Relaxed surfaces of Ca2SiO4 (P21/c)

Miller indices refer to the conventional cell with roughly a = 5.5 Å, b = 6.8 Å, c = 10.4 Å, beta = 117.2°. A slab's termination, or an adsorbate's site, needn't be the most stable one. Unless it was free, the lattice is the bulk crystal's, which may come from another functional.

A (10-1) slab (16 Ca, 32 O and 8 Si atoms), relaxed in r2SCAN:
56
Lattice="6.7383 0 0 0 9.2842 0 0 0 25.8534" pbc="T T F"
O 5.947 7.85 7.493
O 2.711 5.802 7.719
Ca 1.51 7.748 7.882
O 3.422 8.834 8.217
O 0.162 4.881 8.284
Ca 4.941 5.957 8.505
Si 5.052 8.763 8.484
O 5.494 1.025 8.654
Si 1.697 5.147 8.8
Ca 6.737 2.789 9.195
Ca 3.313 1.683 9.276
O 2.217 3.71 9.367
O 5.254 7.968 9.947
O 1.606 6.332 9.967
O 1.115 1.322 10.407
O 4.866 2.822 10.54
O 4.665 5.447 10.938
O 3.382 0.461 11.273
Ca 5.661 0.573 11.307
Ca 3.312 7.399 11.286
Si 5.226 4.037 11.547
Si 1.87 0.784 11.744
Ca 2.32 3.98 11.675
O 0.092 4.13 11.714
Ca 6.737 6.663 11.661
O 1.103 8.701 12.211
O 1.793 1.926 12.917
O 2.262 5.963 12.874
O 4.945 7.826 12.937
O 4.476 3.789 12.979
O 5.635 1.051 13.642
O 6.647 5.622 14.14
Si 4.868 8.968 14.11
Ca 0.001 3.089 14.192
Ca 4.418 5.772 14.178
Si 1.512 5.714 14.307
Ca 1.077 9.179 14.546
O 3.356 0.006 14.58
Ca 3.427 2.353 14.567
O 2.073 4.304 14.915
O 1.872 6.929 15.313
O 5.624 8.43 15.447
O 1.484 1.783 15.907
O 5.132 3.419 15.886
O 4.521 6.042 16.487
Ca 3.425 8.069 16.578
Ca 0.001 6.963 16.659
Si 5.042 4.604 17.054
O 1.244 8.727 17.199
Ca 1.797 3.795 17.349
Si 1.686 0.989 17.37
O 3.316 0.917 17.636
O 6.577 4.871 17.57
Ca 5.229 2.003 17.972
O 4.027 3.95 18.135
O 0.791 1.901 18.36

A (010) slab (16 Ca, 32 O and 8 Si atoms), relaxed in r2SCAN:
56
Lattice="5.5048 0 0 -0.7883 9.2507 0 0 0 28.6822" pbc="T T F"
O 3.177 4.462 7.638
Ca 3.372 6.625 7.808
O 4.528 8.3 8.664
O 1.96 0.599 8.809
Ca 4.111 1.078 8.791
O 1.501 7.137 8.896
O 5.143 3.139 9.124
Si 3.805 4.071 9.06
Si 0.556 8.431 9.291
O 4.217 5.528 9.755
Ca 1.014 5.033 9.861
O 2.677 3.395 10.04
Ca 1.141 1.83 10.781
O 4.371 0.728 10.935
O 0.405 8.521 10.916
Ca 3.617 7.445 11.019
O 2.128 5.888 12.003
O 0.468 3.929 12.084
Ca 3.653 4.004 12.082
Si 3.965 0.793 12.497
O -0.49 6.372 12.636
O 2.643 1.735 12.668
Si 0.794 5.379 12.809
O 2.837 8.54 13.075
Ca 0.491 8.608 13.167
O 5.261 1.26 13.373
Ca 1.299 2.757 14.311
O 3.585 4.067 14.311
O 1.132 5.184 14.371
Ca 3.418 6.494 14.371
O -0.544 7.991 15.31
Ca 4.225 0.643 15.515
O 1.88 0.711 15.607
Si 3.923 3.872 15.874
O 5.207 2.878 16.046
O 2.073 7.516 16.015
Si 0.752 8.458 16.186
Ca 1.063 5.247 16.6
O 4.249 5.322 16.599
O 2.589 3.363 16.679
Ca 1.099 1.806 17.663
O 0.345 8.522 17.747
O 4.312 0.73 17.766
Ca 3.575 7.421 17.901
O 2.04 5.855 18.642
Ca 3.703 4.218 18.821
O 0.499 3.723 18.928
Si 4.16 0.82 19.391
Si 0.912 5.18 19.622
O -0.427 6.112 19.558
O 3.215 2.114 19.787
Ca 0.605 8.172 19.891
O 2.756 8.651 19.873
O 0.189 0.95 20.018
Ca 1.345 2.626 20.874
O 1.539 4.788 21.044

A (001) slab (16 Ca, 32 O and 8 Si atoms), relaxed in r2SCAN:
56
Lattice="5.5048 0 0 0 6.7383 0 0 0 32.6233" pbc="T T F"
Ca 4.078 6.571 7.716
O 0.118 5.035 7.836
O 2.807 4.541 8.034
O 1.893 0.209 8.553
O 4.898 1.932 8.575
Si 1.505 5.355 8.576
Ca 1.659 2.449 8.819
Ca 4.397 4.365 9.853
Si 4.583 1.429 10.096
O 1.305 4.706 10.104
O 4.198 6.599 10.068
O 3.277 2.308 10.577
O 0.39 1.72 11.032
Ca 2.065 6.705 11.262
Ca 1.794 3.388 12.144
O 3.426 5.066 12.312
O 0.557 5.654 12.757
O 2.621 1.198 13.276
Si 4.724 4.842 13.262
Ca 4.964 1.052 13.37
O 5.065 3.276 13.415
O 1.986 3.457 14.576
Ca 2.083 5.675 14.637
Si 2.309 1.891 14.738
O 4.429 5.539 14.729
O 0.967 1.09 15.244
O 3.581 1.665 15.734
Ca 5.25 3.38 15.861
Ca 4.978 0.011 16.762
O 1.143 5.034 16.89
O 3.756 4.46 17.379
O 0.295 2.17 17.895
Si 2.414 5.261 17.885
O 2.737 0.088 18.047
Ca 2.64 2.306 17.986
O 5.163 6.645 19.208
Ca 5.264 4.422 19.253
O 2.102 4.567 19.347
Si 0 1.473 19.361
O 4.166 2.285 19.866
O 1.297 1.697 20.311
Ca 2.93 0.019 20.48
Ca 2.658 3.336 21.361
O 4.333 5.09 21.591
O 1.446 5.677 22.047
O 3.419 1.337 22.52
Si 0.14 4.798 22.528
O 0.525 3.23 22.556
Ca 0.326 0.996 22.77
Ca 3.064 5.818 23.804
Si 3.218 1.986 24.047
O 5.33 5.302 24.048
O 2.831 3.578 24.07
O 1.916 1.171 24.59
O 4.605 1.666 24.787
Ca 0.645 3.202 24.907

A (100) slab (24 Ca, 48 O and 12 Si atoms), relaxed in r2SCAN:
84
Lattice="6.7383 0 0 0 10.3837 0 0 0 29.566" pbc="T T F"
Ca 0.337 2.799 7.955
Ca 3.032 7.991 7.955
O 0.564 0.688 8.236
O 2.805 5.88 8.236
O 0.193 5.047 8.341
O 3.176 10.239 8.341
O 2.173 3.484 8.93
O 1.196 8.676 8.93
Ca 5.258 0.096 9.037
O 5.114 2.5 9.043
Si 1.674 5.035 9.036
Ca 4.849 5.287 9.037
O 4.994 7.691 9.043
Si 1.695 10.227 9.036
O 1.775 0.293 10.628
Si 5.308 2.724 10.634
O 1.594 5.484 10.628
Si 4.799 7.916 10.634
Ca 2.369 2.586 10.9
Ca 1 7.778 10.9
O 0.136 2.708 10.996
O 3.233 7.899 10.996
O 4.637 4.15 11.09
O 5.47 9.342 11.09
O 4.522 1.59 11.526
O 5.585 6.782 11.526
Ca 0.03 4.774 12.28
Ca 3.339 9.966 12.28
Ca 0.025 0.535 12.38
Ca 3.344 5.727 12.38
O 2.262 3.729 13.077
O 1.107 8.921 13.077
O 2.215 1.227 13.665
O 6.653 2.614 13.676
O 1.154 6.418 13.665
O 3.455 7.806 13.676
Ca 4.435 2.661 13.761
Ca 5.672 7.853 13.761
O 5.061 5.085 13.942
O 5.046 10.277 13.942
Si 1.48 2.652 14.045
Si 1.889 7.844 14.045
Si 5.258 0.23 15.521
Si 4.849 5.422 15.521
O 1.692 2.989 15.624
O 1.677 8.181 15.624
Ca 2.303 0.221 15.805
Ca 1.066 5.413 15.805
O 0.086 0.269 15.89
O 4.523 1.656 15.901
O 3.283 5.46 15.89
O 5.584 6.848 15.901
O 5.631 4.346 16.489
O 4.476 9.538 16.489
Ca 6.713 2.347 17.186
Ca 3.394 7.539 17.186
Ca 3.399 3.3 17.286
Ca 6.708 8.492 17.286
O 2.216 1.293 18.04
O 1.153 6.484 18.04
O 1.268 3.924 18.476
O 2.101 9.116 18.476
O 6.603 0.175 18.57
O 3.505 5.367 18.57
Ca 4.369 0.296 18.665
Ca 5.738 5.488 18.665
Si 1.43 0.158 18.932
O 4.964 2.59 18.938
Si 1.939 5.35 18.932
O 5.144 7.782 18.938
O 1.625 0.383 20.523
Ca 1.48 2.787 20.529
Si 5.043 3.039 20.53
O 1.744 5.575 20.523
Ca 1.889 7.979 20.529
Si 5.064 8.231 20.53
O 5.543 4.59 20.636
O 4.565 9.782 20.636
O 3.562 3.027 21.225
O 6.545 8.219 21.225
O 6.174 2.194 21.33
O 3.933 7.386 21.33
Ca 6.402 0.084 21.611
Ca 3.706 5.275 21.611
